Relaxed structures: P21/m TaSe3(001) on F-43m AlP(110)

2 cells of TaSe3(001) on 3 of AlP(110), with [010] along [1-1-2]; the film is strained by −4.2% and −4.8% in the plane and +4.7% along its normal. The learned potential PET-MAD placed the film on the substrate, for up to three pairs of terminations. DFT then relaxed up to 6 Å on each side of the interface, with the rest of the substrate held and the rest of the film rigid, and the same atoms of each slab alone.

The interface (30 Al, 30 P, 48 Se and 16 Ta atoms), relaxed in r2SCAN+rVV10:
124
Lattice="3.8633 5.4636 0 -7.7267 5.4636 0 0 0 53.76" pbc="T T F"
P -0.005 1.223 7.064
P -3.868 6.686 7.064
P -0.005 6.686 7.064
Al -1.936 2.326 7.672
Al -5.799 7.79 7.672
Al -1.936 7.79 7.672
Al -0.001 0.003 9.086
Al -3.864 5.466 9.086
Al -0.001 5.466 9.086
P -5.797 4.099 9.181
P -1.934 4.099 9.181
P 1.93 4.099 9.181
P 0 1.342 11.079
Al -1.93 2.717 11.118
P -3.863 6.806 11.079
P 0 6.806 11.079
Al -5.794 8.181 11.118
Al -1.93 8.181 11.118
Al 0 0 13.026
P -5.795 4.098 13.026
P -1.932 4.098 13.026
P 1.932 4.098 13.026
Al -3.863 5.464 13.026
Al 0 5.464 13.026
P 0 1.366 14.958
Al -1.932 2.732 14.958
Al 1.932 2.732 14.958
P -3.863 6.83 14.958
P 0 6.83 14.958
Al -1.932 8.195 14.958
Al 0 0 16.89
P -5.795 4.098 16.89
P -1.932 4.098 16.89
P 1.932 4.098 16.89
Al -3.863 5.464 16.89
Al 0 5.464 16.89
P 0 1.366 18.821
Al -1.932 2.732 18.821
Al 1.932 2.732 18.821
P -3.863 6.83 18.821
P 0 6.83 18.821
Al -1.932 8.195 18.821
P 1.917 4.091 20.746
Al -3.849 5.453 20.733
Al -0.013 5.458 20.741
P -5.794 4.107 20.77
P -1.93 4.071 20.756
Al 3.847 5.465 20.784
P -3.873 6.88 22.62
Al -1.918 2.727 22.721
Al 1.898 2.755 22.708
P -0.005 6.832 22.7
Al -1.93 8.179 22.689
P -0.005 1.332 22.767
Al -0.056 5.063 24.225
Al -3.723 5.401 24.396
P -5.793 4.232 24.566
P -1.969 3.916 24.714
P 1.866 3.939 24.701
Al 3.689 5.334 24.655
Se -3.469 6.328 26.648
Se -1.421 8.925 26.702
Se 3.669 5.432 27.351
Se 1.637 2.68 27.604
Se 0.33 5.691 27.942
Se -1.631 2.982 27.971
Ta -5.435 5.708 28.173
Ta -3.576 8.413 28.169
Ta 2.129 6.477 29.647
Ta 0.212 3.724 29.671
Se -1.681 9.147 29.714
Se -3.622 6.449 29.819
Se 0.795 1.257 30.314
Se 2.74 4.013 30.289
Se -2.272 3.44 30.382
Se -0.338 6.171 30.397
Se 0.384 3.616 32.437
Se 2.316 6.348 32.437
Se -4.267 6.904 32.501
Se -2.336 9.636 32.501
Se -2.839 3.859 32.965
Se -0.907 6.591 32.965
Ta -6.786 6.642 33.114
Ta -4.854 9.373 33.114
Ta -1.075 4.659 34.68
Ta 0.857 7.391 34.68
Se -4.943 7.435 34.826
Se -3.012 10.167 34.826
Se -0.458 2.17 35.232
Se 1.474 4.902 35.232
Se -3.381 4.237 35.834
Se -1.45 6.969 35.834
Se -0.741 4.419 37.495
Se 1.191 7.151 37.495
Se -3.659 6.478 38.104
Se -1.728 9.21 38.104
Se 0.825 1.218 38.505
Se 2.757 3.95 38.505
Ta -3.037 3.994 38.66
Ta -1.105 6.725 38.66
Ta -5.053 7.468 40.216
Ta -3.121 10.2 40.216
Se -1.274 4.786 40.378
Se 0.657 7.518 40.378
Se 0.159 1.742 40.822
Se 2.09 4.474 40.822
Se -4.503 5.029 40.896
Se -2.571 7.761 40.896
Se -4.968 7.411 42.993
Se -3.036 10.143 42.993
Se -1.885 5.229 43.071
Se 0.046 7.961 43.071
Se -0.51 2.219 43.488
Se 1.421 4.951 43.488
Ta -4.409 4.967 43.663
Ta -2.477 7.698 43.663
Ta 1.272 3.009 45.179
Ta 3.203 5.741 45.179
Se -2.579 5.721 45.369
Se -0.647 8.453 45.369
Se -5.835 5.981 45.792
Se -3.903 8.713 45.792
Se -0.655 2.32 46.708
Se 1.276 5.052 46.708

The strained slab of P21/m TaSe3(001) alone (48 Se and 16 Ta atoms), relaxed in r2SCAN+rVV10:
64
Lattice="3.8633 5.4636 0 -7.7267 5.4636 0 0 0 33.6" pbc="T T F"
Se -3.517 6.346 6.781
Se -1.585 9.077 6.781
Se 1.664 2.683 7.693
Se 3.596 5.415 7.693
Se -1.582 2.933 8.088
Se 0.349 5.665 8.088
Ta -5.449 5.666 8.291
Ta -3.517 8.397 8.291
Ta 0.233 3.7 9.787
Ta 2.165 6.432 9.787
Se -3.656 6.441 9.984
Se -1.725 9.173 9.984
Se -2.274 3.425 10.425
Se -0.342 6.157 10.425
Se 0.807 1.243 10.483
Se 2.739 3.975 10.483
Se 0.354 3.616 12.568
Se 2.286 6.348 12.568
Se -4.297 6.904 12.632
Se -2.365 9.636 12.632
Se -2.868 3.859 13.096
Se -0.937 6.591 13.096
Ta -6.816 6.642 13.246
Ta -4.884 9.373 13.246
Ta -1.105 4.659 14.811
Ta 0.827 7.391 14.811
Se -4.973 7.435 14.958
Se -3.042 10.167 14.958
Se -0.487 2.17 15.363
Se 1.444 4.902 15.363
Se -3.411 4.237 15.965
Se -1.479 6.969 15.965
Se -0.771 4.419 17.627
Se 1.161 7.151 17.627
Se -3.689 6.478 18.235
Se -1.757 9.21 18.235
Se 0.795 1.218 18.636
Se 2.727 3.95 18.636
Ta -3.067 3.993 18.792
Ta -1.135 6.725 18.792
Ta -5.083 7.468 20.347
Ta -3.151 10.2 20.347
Se -1.304 4.786 20.509
Se 0.628 7.518 20.509
Se 0.129 1.742 20.953
Se 2.06 4.474 20.953
Se -4.532 5.029 21.028
Se -2.601 7.761 21.028
Se -4.997 7.411 23.125
Se -3.066 10.143 23.125
Se -1.915 5.229 23.203
Se 0.016 7.961 23.203
Se -0.54 2.219 23.619
Se 1.391 4.95 23.619
Ta -4.439 4.966 23.795
Ta -2.507 7.698 23.795
Ta 1.242 3.009 25.311
Ta 3.174 5.74 25.311
Se -2.608 5.721 25.5
Se -0.677 8.453 25.5
Se -5.865 5.981 25.923
Se -3.933 8.713 25.923
Se -0.685 2.32 26.84
Se 1.246 5.052 26.84
